Relaxed structures from a DFT study of Na on In's site in InAl7N8 (Cm)

They can include metastable forms and reference structures, such as a clean host or a free molecule. Learned potentials proposed many of the starting structures, and made any amorphous part.

A periodic cell (Al28In3N32Na, net moment 2 μB), relaxed in HSE06:
64
Lattice="-5.0701 6.3149 5.4776 5.0701 6.3149 -5.4776 -5.1002 6.3149 -5.4806" pbc="T T T"
Na -0.057 12.63 -10.926
Al 0.009 11.048 -8.153
N -0.729 9.479 -7.454
Al -2.624 9.466 -7.322
Al -2.517 12.629 -7.307
N -0.588 12.63 -7.287
Al -2.624 15.793 -7.322
N -2.945 6.315 -5.458
Al -0.089 6.315 -5.459
N 1.903 6.315 -5.454
Al -5.077 9.494 -5.493
N -3.152 9.475 -5.464
In -0.01 9.474 -5.489
N 2.099 9.465 -5.474
In -5.079 12.63 -5.487
N -2.975 12.63 -5.474
Al -5.077 15.766 -5.493
N -3.152 15.784 -5.464
Al -0.025 12.63 -5.42
N -0.661 7.798 -4.469
Al -2.558 7.865 -4.541
Al 2.474 7.88 -4.532
N -5.746 10.929 -4.486
Al -2.534 11.053 -4.52
N -0.656 11.153 -4.473
Al -2.534 14.206 -4.52
N -5.746 14.33 -4.486
N -5.793 8.107 -4.401
N -5.793 17.152 -4.401
N -3.171 4.719 -2.706
Al -0.024 4.751 -2.73
N 1.893 4.758 -2.713
Al -5.061 7.897 -2.675
N -3.171 7.911 -2.707
Al -0.023 7.879 -2.73
N 1.894 7.872 -2.712
Al -5.1 11.037 -2.733
N -3.192 11.027 -2.72
Al -0.025 11.108 -2.698
Al -5.1 14.222 -2.733
N -3.192 14.232 -2.72
N -0.707 6.315 -1.956
N -5.8 9.465 -1.976
N -0.74 12.63 -1.98
Al -2.495 3.148 -1.828
N -0.576 3.159 -1.822
Al -2.591 6.315 -1.822
Al -2.495 9.482 -1.828
N -0.576 9.471 -1.822
Al -7.627 12.63 -1.796
N -5.678 12.63 -1.844
Al -2.568 12.63 -1.834
N -3.14 6.315 0.029
In -5.08 9.47 -0.012
N -2.971 9.48 0.003
Al -7.628 11.08 0.936
Al -2.596 11.064 0.946
Al -2.534 4.729 0.956
N -5.726 7.792 1.005
Al -2.534 7.901 0.956
N -5.731 11.146 1.008
N -3.168 4.751 2.754
Al -5.095 7.837 2.779
N -3.169 7.879 2.754

A periodic cell (Al28In3N32Na, charge +2), relaxed in HSE06:
64
Lattice="-5.0701 6.3149 5.4776 5.0701 6.3149 -5.4776 -5.1002 6.3149 -5.4806" pbc="T T T"
N -1.079 11.992 -9.516
N -1.086 13.263 -9.509
Al 0.013 11.148 -8.031
N -0.707 9.526 -7.513
Al -2.587 9.467 -7.367
Al -2.588 15.791 -7.365
Al -2.514 12.629 -7.224
N -0.573 12.628 -7.057
N 2.156 9.409 -5.463
N -3.138 9.465 -5.483
In 0.014 9.491 -5.525
In -5.112 12.635 -5.457
N -3.139 15.794 -5.483
N -3.012 12.629 -5.424
Al 2.271 7.775 -4.561
N -0.631 7.828 -4.484
Al -2.507 7.869 -4.542
N -5.735 10.871 -4.502
Al -2.504 11.064 -4.495
N -0.638 11.123 -4.456
Al -2.506 14.197 -4.497
N -5.735 14.396 -4.501
Al -0.024 4.777 -2.757
Al -0.023 7.854 -2.754
Al -5.07 11.011 -2.756
Al -5.07 14.249 -2.756
N -3.19 4.733 -2.726
N 1.892 4.775 -2.692
N -3.191 7.894 -2.726
N 1.892 7.853 -2.69
N -3.183 11.01 -2.731
Al -0.023 11.102 -2.705
N -3.182 14.249 -2.732
Al -5.059 7.795 -2.55
N -5.778 9.419 -2.037
N -5.67 12.63 -1.952
N -0.769 12.631 -2.017
N -0.71 6.315 -1.948
Al -7.57 12.628 -1.868
Al -2.603 12.63 -1.852
Al -2.498 3.139 -1.837
N -0.575 3.173 -1.848
Al -2.585 6.314 -1.812
Al -2.5 9.49 -1.837
N -0.577 9.456 -1.847
Al 0.15 3.426 -0.192
Al 0.147 9.22 -0.188
Na -9.907 12.711 -0.22
Al -5.307 12.629 -0.056
N -3.367 12.629 -0.076
In -5.057 9.458 -0.049
N -2.915 9.534 0.014
N -7.823 12.63 -0.023
N -3.091 6.315 0.053
Al -5.046 6.314 0.172
Al -7.585 11.076 0.933
Al -2.794 11.168 0.914
Al -2.526 4.698 0.958
N -5.71 7.823 1.016
Al -2.526 7.932 0.958
N -5.705 11.118 0.993
N -3.164 4.74 2.747
N -3.165 7.888 2.747
Al -5.095 7.844 2.763

A periodic cell (Al28In3N32Na, charge +1, net moment 3 μB), relaxed in HSE06:
64
Lattice="-5.0701 6.3149 5.4776 5.0701 6.3149 -5.4776 -5.1002 6.3149 -5.4806" pbc="T T T"
Al -0.008 11.054 -8.175
N -0.727 9.486 -7.44
Al -2.613 9.485 -7.312
Al -2.51 12.63 -7.301
N -0.584 12.63 -7.273
Al -2.613 15.774 -7.312
N -2.916 6.315 -5.466
N 1.908 6.315 -5.457
Al -5.083 9.478 -5.474
N -3.152 9.487 -5.457
In -0.008 9.473 -5.486
N 2.1 9.46 -5.468
In -5.082 12.63 -5.48
N -2.977 12.63 -5.471
Al -5.083 15.782 -5.474
N -3.152 15.773 -5.457
Al -0.063 6.314 -5.449
Al -0.021 12.63 -5.42
N -0.683 7.789 -4.472
Al -2.569 7.917 -4.511
Al 2.513 7.88 -4.525
N -5.751 10.925 -4.48
Al -2.548 11.062 -4.515
Al -2.548 14.198 -4.514
N -5.751 14.334 -4.48
N -5.768 8.065 -4.431
N -0.665 11.161 -4.449
N -5.768 17.195 -4.431
N -3.177 4.716 -2.701
Al -0.022 4.762 -2.727
N 1.896 4.762 -2.716
Al -5.077 7.89 -2.697
N -3.176 7.913 -2.701
Al -0.022 7.867 -2.727
N 1.896 7.867 -2.716
Al -5.112 11.021 -2.731
N -3.199 11.029 -2.711
Al 0.013 11.022 -2.724
Al -5.112 14.239 -2.732
N -3.199 14.23 -2.711
N -0.764 12.63 -2.077
N -0.711 6.315 -1.951
N -5.797 9.459 -1.962
Al -7.597 12.63 -1.852
Al -2.501 3.153 -1.821
N -0.577 3.165 -1.816
Al -2.596 6.315 -1.819
Al -2.501 9.477 -1.821
N -0.577 9.465 -1.816
N -5.673 12.63 -1.83
Al -2.671 12.629 -1.829
N -3.142 6.315 0.034
In -5.077 9.472 -0.008
N -2.97 9.484 0.01
Na -0.023 12.63 -0.043
Al -2.533 4.725 0.949
Al -2.532 7.904 0.948
N -5.734 7.784 1.028
Al -7.64 11.028 0.967
Al -2.558 11.065 0.952
N -5.754 11.156 1.006
N -3.162 4.745 2.764
Al -5.057 7.922 2.754
N -3.162 7.886 2.763

A periodic cell (Al28In3N32Na, charge +4), relaxed in DD-RSH-CAM:
64
Lattice="-5.0701 6.3149 5.4776 5.0701 6.3149 -5.4776 -5.1002 6.3149 -5.4806" pbc="T T T"
Al 0.017 11.157 -8.222
N -0.733 9.581 -7.515
Al -2.582 9.549 -7.303
Al -2.518 12.63 -7.285
Al -2.582 15.711 -7.302
N -0.609 12.63 -7.245
In -0.013 9.435 -5.574
N 1.83 6.315 -5.479
Al -5.036 9.376 -5.514
N 2.127 9.407 -5.456
N -3.136 9.477 -5.466
In -5.075 12.63 -5.474
N -2.971 12.63 -5.457
N -3.136 15.783 -5.466
Al -5.036 15.884 -5.514
N -3.44 6.315 -5.299
Al -0.119 6.315 -5.349
N -5.593 7.615 -4.63
N -5.735 10.839 -4.557
N -5.735 14.421 -4.557
N -5.593 17.646 -4.63
N -4.783 6.315 -4.548
N -0.751 7.799 -4.484
Al 2.531 7.816 -4.542
Al -2.625 7.926 -4.474
Al -2.551 11.066 -4.516
Al -2.551 14.193 -4.517
N -0.646 11.155 -4.446
Al 0.206 10.653 -2.964
N 1.889 4.773 -2.752
N 1.889 7.858 -2.752
Al -5.18 10.895 -2.824
Al -5.18 14.365 -2.824
N -3.174 4.699 -2.674
Al -0.04 4.81 -2.738
Al -5.053 7.788 -2.744
Al -0.04 7.821 -2.737
N -3.174 7.931 -2.673
N -3.249 11.031 -2.724
N -3.248 14.23 -2.724
N -5.803 9.364 -2.038
N -0.716 6.315 -1.939
Al -2.516 3.134 -1.822
N -0.577 3.148 -1.836
Al -2.591 6.315 -1.82
Al -2.517 9.496 -1.822
N -0.578 9.483 -1.835
Al -7.688 12.63 -1.837
N -5.617 12.63 -1.823
Al -3.496 12.63 -1.846
Na -0.873 12.631 -1.034
In -5.083 9.51 -0.096
Al -5.073 6.315 0.047
N -3.122 6.315 0.036
N -2.943 9.539 0.022
Al -2.485 4.711 0.88
Al -2.485 7.92 0.879
Al -2.539 11.13 0.936
N -5.716 7.791 1.031
Al -7.695 11.02 1.003
N -5.821 11.146 0.994
Al -4.863 8.292 2.514
N -3.106 4.731 2.756
N -3.106 7.899 2.756

A periodic cell (Al28In3N32Na, charge +3, net moment 1 μB), relaxed in DD-RSH-CAM:
64
Lattice="-5.0701 6.3149 5.4776 5.0701 6.3149 -5.4776 -5.1002 6.3149 -5.4806" pbc="T T T"
Al 0.023 11.148 -8.21
N -0.728 9.575 -7.506
Al -2.59 9.534 -7.323
Al -2.517 12.63 -7.291
N -0.606 12.63 -7.251
Al -2.59 15.726 -7.323
Al -5.04 9.37 -5.528
In -0.004 9.444 -5.549
N 2.138 9.398 -5.467
N -3.139 9.471 -5.476
In -5.083 12.63 -5.484
N -2.981 12.63 -5.467
N -3.139 15.789 -5.476
Al -5.04 15.89 -5.528
Al -0.117 6.315 -5.362
N -3.425 6.315 -5.282
N -5.584 7.625 -4.598
N -5.735 10.836 -4.565
N -5.735 14.424 -4.565
N -5.584 17.636 -4.598
N -4.769 6.315 -4.531
N -0.748 7.794 -4.492
Al 2.529 7.821 -4.535
Al -2.619 7.927 -4.476
Al -2.545 11.065 -4.532
N -0.648 11.149 -4.482
Al -2.545 14.195 -4.532
Al 0.137 10.902 -2.872
N 1.896 4.777 -2.752
N 1.896 7.854 -2.752
Al -5.186 10.898 -2.824
Al -5.186 14.363 -2.824
N -3.163 4.695 -2.671
Al -0.034 4.773 -2.747
Al -5.047 7.797 -2.732
N -3.163 7.936 -2.671
Al -0.034 7.857 -2.747
N -3.254 11.026 -2.741
N -3.254 14.234 -2.741
N -0.7 6.315 -1.96
N -5.799 9.37 -2.028
N -0.563 3.113 -1.855
N -0.563 9.518 -1.855
Al -3.477 12.63 -1.864
Al -2.499 3.121 -1.829
Al -2.575 6.315 -1.824
Al -2.499 9.509 -1.829
Al -7.73 12.63 -1.849
N -5.605 12.63 -1.829
Na -0.956 12.63 -0.907
In -5.074 9.502 -0.071
Al -5.081 6.315 0.035
N -3.118 6.315 0.028
N -2.932 9.547 0.01
N -3.235 12.63 -0.004
Al -2.493 4.701 0.884
Al -2.492 7.929 0.884
Al -2.541 11.124 0.943
N -5.718 7.797 0.995
Al -7.689 11.018 1.002
N -5.818 11.152 0.986
Al -4.933 8.043 2.606
N -3.086 4.722 2.734
N -3.086 7.908 2.734

A periodic cell (Al28In3N32Na, charge -1, net moment 1 μB), relaxed in DD-RSH-CAM:
64
Lattice="-5.0701 6.3149 5.4776 5.0701 6.3149 -5.4776 -5.1002 6.3149 -5.4806" pbc="T T T"
Al 0 11.063 -8.147
N -0.729 9.489 -7.446
Al -2.629 9.477 -7.305
Al -2.513 12.641 -7.3
N -0.591 12.641 -7.28
Al -2.613 15.798 -7.323
N 1.895 6.323 -5.454
N -3.158 9.48 -5.456
In 0.005 9.464 -5.481
N 2.107 9.478 -5.481
In -5.084 12.628 -5.484
N -2.976 12.636 -5.467
Al -5.078 15.773 -5.494
N -3.155 15.788 -5.459
Na -5.086 18.92 -5.483
Al -0.089 6.325 -5.448
Al -5.125 9.43 -5.425
Al -0.03 12.636 -5.425
N -0.671 7.802 -4.46
Al -2.573 7.862 -4.543
Al 2.588 7.893 -4.531
N -5.749 10.952 -4.476
Al -2.537 11.052 -4.521
N -0.658 11.151 -4.485
Al -2.53 14.209 -4.516
N -5.743 14.344 -4.486
N -5.762 8.03 -4.438
N -5.801 17.156 -4.397
Al -5.11 7.926 -2.756
N -3.176 4.733 -2.71
Al -0.025 4.751 -2.713
N 1.893 4.766 -2.706
N -3.183 7.92 -2.707
Al -0.012 7.882 -2.735
N 1.899 7.877 -2.707
Al -5.103 11.042 -2.73
N -3.192 11.032 -2.719
Al -0.03 11.111 -2.714
Al -5.1 14.237 -2.734
N -3.192 14.243 -2.719
N -0.71 6.325 -1.955
N -0.746 12.625 -2.008
N -5.799 9.492 -1.95
Al -2.49 3.161 -1.825
N -0.578 3.162 -1.813
Al -2.599 6.335 -1.827
Al -2.505 9.48 -1.831
N -0.58 9.476 -1.822
Al -7.612 12.635 -1.798
N -5.666 12.645 -1.845
Al -2.567 12.634 -1.828
N -3.14 6.327 0.029
In -5.076 9.471 -0.009
N -2.967 9.487 0.008
N -7.97 12.621 0.004
Al -7.609 11.089 0.934
Al -2.603 11.08 0.947
Al -2.526 4.733 0.956
N -5.727 7.796 1.007
Al -2.531 7.912 0.959
N -5.718 11.148 1.024
N -3.171 4.756 2.753
Al -5.101 7.841 2.784
N -3.168 7.89 2.758

A periodic cell (Al28In3N32Na, charge -2), relaxed in DD-RSH-CAM:
64
Lattice="-5.0701 6.3149 5.4776 5.0701 6.3149 -5.4776 -5.1002 6.3149 -5.4806" pbc="T T T"
Al -0.051 11.034 -8.238
N -0.73 9.463 -7.422
Al -2.62 9.474 -7.309
Al -2.507 12.629 -7.306
N -0.593 12.63 -7.278
Al -2.62 15.786 -7.308
N 1.885 6.316 -5.454
N -3.159 9.48 -5.454
In 0.007 9.461 -5.481
N 2.109 9.471 -5.48
In -5.077 12.63 -5.49
N -2.968 12.629 -5.468
N -3.159 15.779 -5.453
Al -0.089 6.316 -5.438
Al -5.13 9.429 -5.422
Al -0.036 12.629 -5.432
Al -5.13 15.83 -5.422
Al -2.572 7.857 -4.546
Al 2.588 7.879 -4.533
N -5.748 10.952 -4.482
Al -2.538 11.049 -4.517
N -0.66 11.146 -4.479
Al -2.538 14.21 -4.517
N -5.749 14.308 -4.482
N -0.669 7.799 -4.447
N -5.77 8.048 -4.438
N -5.77 17.212 -4.438
Al -5.12 7.91 -2.761
N -3.19 4.722 -2.71
Al -0.02 4.748 -2.719
N 1.893 4.76 -2.707
N -3.188 7.908 -2.709
Al -0.018 7.882 -2.719
N 1.895 7.87 -2.705
Al -5.11 11.031 -2.733
N -3.196 11.023 -2.716
Al -0.037 11.105 -2.701
Al -5.11 14.229 -2.733
N -3.197 14.237 -2.716
N -0.719 6.315 -1.957
N -0.753 12.629 -2.025
N -5.8 9.481 -1.944
Al -2.5 3.163 -1.831
N -0.582 3.159 -1.815
Al -2.615 6.314 -1.831
Al -2.501 9.467 -1.83
N -0.583 9.47 -1.815
Al -7.606 12.63 -1.8
N -5.66 12.629 -1.843
Al -2.569 12.63 -1.82
N -3.145 6.315 0.032
In -5.064 9.484 -0.003
N -2.962 9.473 0
Na -10.152 12.63 -0.016
N -7.958 12.63 -0.007
Al -7.642 11.088 0.931
Al -2.482 11.066 0.944
Al -2.526 4.723 0.957
N -5.729 7.797 0.998
Al -2.526 7.906 0.957
N -5.739 11.146 1.03
N -3.173 4.746 2.756
Al -5.108 7.839 2.776
N -3.174 7.884 2.757

A periodic cell (Al28In3N32Na, charge -1, net moment 1 μB), relaxed in DD-RSH-CAM:
64
Lattice="-5.0701 6.3149 5.4776 5.0701 6.3149 -5.4776 -5.1002 6.3149 -5.4806" pbc="T T T"
Al -0.045 11.043 -8.243
N -0.724 9.472 -7.419
Al -2.609 9.484 -7.296
Al -2.507 12.629 -7.303
N -0.593 12.63 -7.276
Al -2.609 15.775 -7.296
In -0.001 9.471 -5.475
N 2.1 9.477 -5.471
In -5.079 12.629 -5.486
N -2.97 12.63 -5.464
Al -0.086 6.315 -5.427
N 1.902 6.314 -5.446
Al -5.125 9.441 -5.411
N -3.157 9.483 -5.447
Al -0.028 12.629 -5.436
Al -5.125 15.818 -5.411
N -3.157 15.776 -5.447
Al -2.572 7.859 -4.543
Al 2.588 7.889 -4.524
N -5.763 8.036 -4.455
N -5.746 10.954 -4.471
Al -2.549 11.049 -4.52
Al -2.549 14.211 -4.52
N -5.746 14.305 -4.471
N -5.763 17.223 -4.455
N -0.669 7.802 -4.448
N -0.665 11.171 -4.439
Al -5.114 7.902 -2.765
N -3.187 4.72 -2.711
Al -0.015 4.76 -2.72
N 1.898 4.757 -2.703
N -3.186 7.909 -2.711
Al -0.014 7.869 -2.719
N 1.898 7.872 -2.703
Al -5.111 11.024 -2.728
N -3.19 11.025 -2.712
Al 0.018 11.005 -2.718
Al -5.111 14.235 -2.727
N -3.19 14.235 -2.712
N -0.78 12.63 -2.105
N -0.719 6.315 -1.95
N -5.795 9.472 -1.941
Al -2.507 3.173 -1.821
N -0.582 3.168 -1.804
Al -2.615 6.314 -1.832
Al -2.507 9.457 -1.821
N -0.582 9.461 -1.804
Al -7.579 12.63 -1.794
N -5.645 12.629 -1.834
Al -2.698 12.63 -1.808
N -3.147 6.315 0.035
In -5.071 9.474 0.003
N -2.97 9.467 0.007
N -7.968 12.63 -0.012
Al -7.642 11.086 0.935
Al -2.52 4.729 0.954
N -5.735 7.774 1.038
Al -2.52 7.901 0.954
N -5.739 11.143 1.029
Al -2.482 11.055 0.954
N -3.158 4.746 2.767
Al -5.052 7.939 2.759
N -3.158 7.884 2.768
Na -5.059 6.315 5.423

A periodic cell (Al28In3N32Na, net moment 2 μB), relaxed in DD-RSH-CAM:
64
Lattice="-5.0701 6.3149 5.4776 5.0701 6.3149 -5.4776 -5.1002 6.3149 -5.4806" pbc="T T T"
Na -0.055 12.63 -10.927
Al 0.01 11.047 -8.147
N -0.728 9.48 -7.457
Al -2.621 9.469 -7.326
Al -2.517 12.63 -7.307
N -0.588 12.63 -7.287
Al -2.621 15.791 -7.326
N -2.942 6.315 -5.46
Al -0.09 6.315 -5.459
N 1.908 6.315 -5.454
Al -5.075 9.499 -5.494
N -3.151 9.475 -5.466
In -0.014 9.475 -5.489
N 2.097 9.464 -5.474
In -5.082 12.63 -5.485
N -2.974 12.63 -5.476
Al -5.075 15.76 -5.494
N -3.15 15.785 -5.466
Al -0.025 12.63 -5.416
N -0.661 7.795 -4.468
Al -2.555 7.86 -4.543
Al 2.466 7.882 -4.532
N -5.746 10.925 -4.485
Al -2.532 11.055 -4.521
N -0.657 11.155 -4.472
Al -2.532 14.204 -4.521
N -5.746 14.334 -4.485
N -5.796 8.11 -4.399
N -5.796 17.15 -4.399
N -3.172 4.721 -2.706
Al -0.027 4.752 -2.731
N 1.89 4.759 -2.714
Al -5.06 7.898 -2.669
N -3.172 7.909 -2.706
Al -0.026 7.878 -2.731
N 1.89 7.871 -2.714
Al -5.1 11.036 -2.735
N -3.191 11.028 -2.721
Al -0.026 11.11 -2.698
Al -5.1 14.224 -2.735
N -3.191 14.232 -2.721
N -0.708 6.315 -1.957
N -5.798 9.464 -1.979
N -0.737 12.63 -1.98
Al -2.496 3.147 -1.827
N -0.578 3.16 -1.822
Al -2.59 6.315 -1.82
Al -2.496 9.482 -1.827
N -0.578 9.47 -1.822
Al -7.625 12.63 -1.794
N -5.675 12.63 -1.845
Al -2.563 12.63 -1.837
N -3.138 6.315 0.032
In -5.083 9.469 -0.011
N -2.973 9.48 0.004
Al -7.625 11.084 0.935
Al -2.604 11.062 0.946
Al -2.531 4.726 0.957
N -5.727 7.79 1.006
Al -2.531 7.904 0.957
N -5.731 11.15 1.009
N -3.168 4.749 2.755
Al -5.096 7.835 2.779
N -3.168 7.881 2.755

A periodic cell (Al28In3N32Na, charge +2), relaxed in DD-RSH-CAM:
64
Lattice="-5.0701 6.3149 5.4776 5.0701 6.3149 -5.4776 -5.1002 6.3149 -5.4806" pbc="T T T"
N -1.077 12.002 -9.512
N -1.082 13.252 -9.507
Al 0.013 11.148 -8.028
N -0.71 9.527 -7.511
Al -2.589 9.469 -7.368
Al -2.588 15.79 -7.368
Al -2.519 12.629 -7.223
N -0.573 12.629 -7.057
N 2.153 9.407 -5.458
N -3.135 9.468 -5.482
In 0.008 9.493 -5.52
In -5.119 12.634 -5.457
N -3.134 15.791 -5.483
N -3.016 12.629 -5.424
Al 2.275 7.771 -4.559
N -0.632 7.827 -4.485
Al -2.505 7.867 -4.543
N -5.732 10.87 -4.504
Al -2.502 11.069 -4.494
N -0.639 11.128 -4.453
Al -2.505 14.192 -4.496
N -5.734 14.397 -4.502
Al -0.028 4.775 -2.76
Al -0.027 7.856 -2.757
Al -5.069 11.009 -2.759
Al -5.069 14.252 -2.758
N -3.191 4.735 -2.726
N 1.886 4.775 -2.692
N -3.191 7.895 -2.727
N 1.886 7.854 -2.69
N -3.181 11.008 -2.731
Al -0.022 11.105 -2.707
N -3.181 14.251 -2.731
Al -5.058 7.796 -2.549
N -0.708 6.315 -1.953
N -5.779 9.418 -2.035
N -5.673 12.63 -1.952
N -0.772 12.631 -2.016
Al -7.57 12.628 -1.871
Al -2.607 12.629 -1.851
Al -2.501 3.14 -1.831
N -0.579 3.172 -1.848
Al -2.582 6.315 -1.816
Al -2.5 9.49 -1.83
N -0.578 9.459 -1.848
Al 0.156 3.433 -0.197
Al 0.154 9.21 -0.194
Na -9.901 12.707 -0.223
Al -5.307 12.629 -0.053
N -3.366 12.629 -0.071
N -3.09 6.315 0.048
In -5.063 9.455 -0.043
N -2.918 9.537 0.019
N -7.816 12.63 -0.026
Al -5.048 6.315 0.17
Al -7.583 11.078 0.932
Al -2.791 11.172 0.917
Al -2.523 4.697 0.956
N -5.712 7.818 1.019
Al -2.524 7.933 0.956
N -5.707 11.118 0.991
N -3.161 4.739 2.745
N -3.163 7.89 2.745
Al -5.095 7.842 2.762

A periodic cell (Al28In3N32Na, charge +1, net moment 3 μB), relaxed in DD-RSH-CAM:
64
Lattice="-5.0701 6.3149 5.4776 5.0701 6.3149 -5.4776 -5.1002 6.3149 -5.4806" pbc="T T T"
Al 0.014 11.052 -8.15
N -0.726 9.488 -7.448
Al -2.611 9.481 -7.312
Al -2.52 12.63 -7.299
N -0.59 12.63 -7.284
Al -2.611 15.778 -7.312
N -2.981 6.315 -5.471
N 1.939 6.315 -5.457
Al -5.067 9.506 -5.482
N -3.147 9.478 -5.458
In -0.017 9.473 -5.485
N 2.094 9.469 -5.47
In -5.081 12.63 -5.48
N -2.975 12.63 -5.467
Al -5.067 15.753 -5.482
N -3.147 15.782 -5.458
Al -0.084 6.315 -5.445
Al -0.021 12.63 -5.422
N -0.666 7.793 -4.466
Al -2.562 7.865 -4.537
Al 2.477 7.893 -4.524
N -5.746 10.926 -4.478
Al -2.541 11.055 -4.52
N -0.661 11.165 -4.451
Al -2.542 14.204 -4.52
N -5.747 14.333 -4.478
N -5.781 8.101 -4.407
N -5.78 17.159 -4.407
N -3.169 4.72 -2.706
Al -0.023 4.765 -2.726
N 1.895 4.758 -2.715
Al -5.056 7.893 -2.673
N -3.169 7.91 -2.706
Al -0.023 7.865 -2.726
N 1.895 7.872 -2.715
Al -5.11 11.025 -2.732
N -3.195 11.028 -2.717
Al 0.027 11.016 -2.734
Al -5.11 14.234 -2.732
N -3.195 14.231 -2.717
N -0.762 12.63 -2.092
N -5.796 9.456 -1.971
N -0.708 6.315 -1.948
Al -2.5 3.155 -1.822
N -0.574 3.158 -1.814
Al -2.588 6.315 -1.821
Al -2.5 9.475 -1.822
N -0.574 9.472 -1.814
Al -7.606 12.63 -1.799
N -5.664 12.63 -1.831
Al -2.685 12.63 -1.839
N -3.142 6.315 0.031
In -5.088 9.471 -0.007
N -2.976 9.476 0.008
Na -0.083 12.63 -0.028
Al -7.632 11.08 0.94
Al -2.525 4.731 0.951
N -5.731 7.78 1.027
Al -2.526 7.899 0.951
Al -2.593 11.052 0.954
N -5.736 11.152 1.011
Al -5.043 7.929 2.743
N -3.155 4.744 2.762
N -3.155 7.885 2.762
